Relaxed crystal structures

NiSbSe (P213), relaxed in PBE:
{"group": "P2_13", "cell": {"a": 6.133}, "sites": [["Ni", "4a", 0.2594, 0.2594, 0.2594], ["Sb", "4a", 0.6192, 0.6192, 0.6192], ["Se", "4a", 0.8745, 0.8745, 0.8745]]}

TiNiSb (F-43m), relaxed in PBE:
{"group": "F-43m", "cell": {"a": 5.952}, "sites": [["Ti", "4a", 0, 0, 0], ["Ni", "4c", 0.25, 0.25, 0.25], ["Sb", "4b", 0.5, 0.5, 0.5]]}

MgNiSb (F-43m), relaxed in PBE:
{"group": "F-43m", "cell": {"a": 6.091}, "sites": [["Mg", "4a", 0, 0, 0], ["Ni", "4c", 0.25, 0.25, 0.25], ["Sb", "4b", 0.5, 0.5, 0.5]]}

Sc3Ni4Sb4 (I-42m), relaxed in PBE:
{"group": "I-42m", "cell": {"a": 6.082, "c": 12.112}, "sites": [["Sc", "2b", 0, 0, 0.5], ["Sc", "4d", 0, 0.5, 0.25], ["Ni", "8i", 0.2521, 0.2521, 0.1244], ["Sb", "4c", 0, 0.5, 0], ["Sb", "4e", 0, 0, 0.2424]]}

Ti3Ni4Sb4 (P-43m), relaxed in PBE:
{"group": "P-43m", "cell": {"a": 5.909}, "sites": [["Ti", "3c", 0, 0.5, 0.5], ["Ni", "4e", 0.2577, 0.2577, 0.2577], ["Sb", "3d", 0.5, 0, 0], ["Sb", "1b", 0.5, 0.5, 0.5]]}

Nb3Ni4Sb4 (P-43m), relaxed in PBE:
{"group": "P-43m", "cell": {"a": 5.97}, "sites": [["Nb", "3c", 0, 0.5, 0.5], ["Ni", "4e", 0.2553, 0.2553, 0.2553], ["Sb", "3d", 0.5, 0, 0], ["Sb", "1b", 0.5, 0.5, 0.5]]}

Nb3Co4Sb4 (P-43m), relaxed in PBE:
{"group": "P-43m", "cell": {"a": 5.939}, "sites": [["Nb", "3c", 0, 0.5, 0.5], ["Co", "4e", 0.2606, 0.2606, 0.2606], ["Sb", "3d", 0.5, 0, 0], ["Sb", "1b", 0.5, 0.5, 0.5]]}

Sc2NiSb2 (I-42d), relaxed in PBE:
{"group": "I-42d", "cell": {"a": 6.044, "c": 12.058}, "sites": [["Ni", "4a", 0, 0, 0], ["Sb", "8d", 0.2416, 0.25, 0.125], ["Sc", "8d", 0.7296, 0.25, 0.125]]}

Li2NiSb (F-43m), relaxed in PBE:
{"group": "F-43m", "cell": {"a": 6.15}, "sites": [["Li", "4a", 0, 0, 0], ["Li", "4d", 0.75, 0.75, 0.75], ["Ni", "4c", 0.25, 0.25, 0.25], ["Sb", "4b", 0.5, 0.5, 0.5]]}
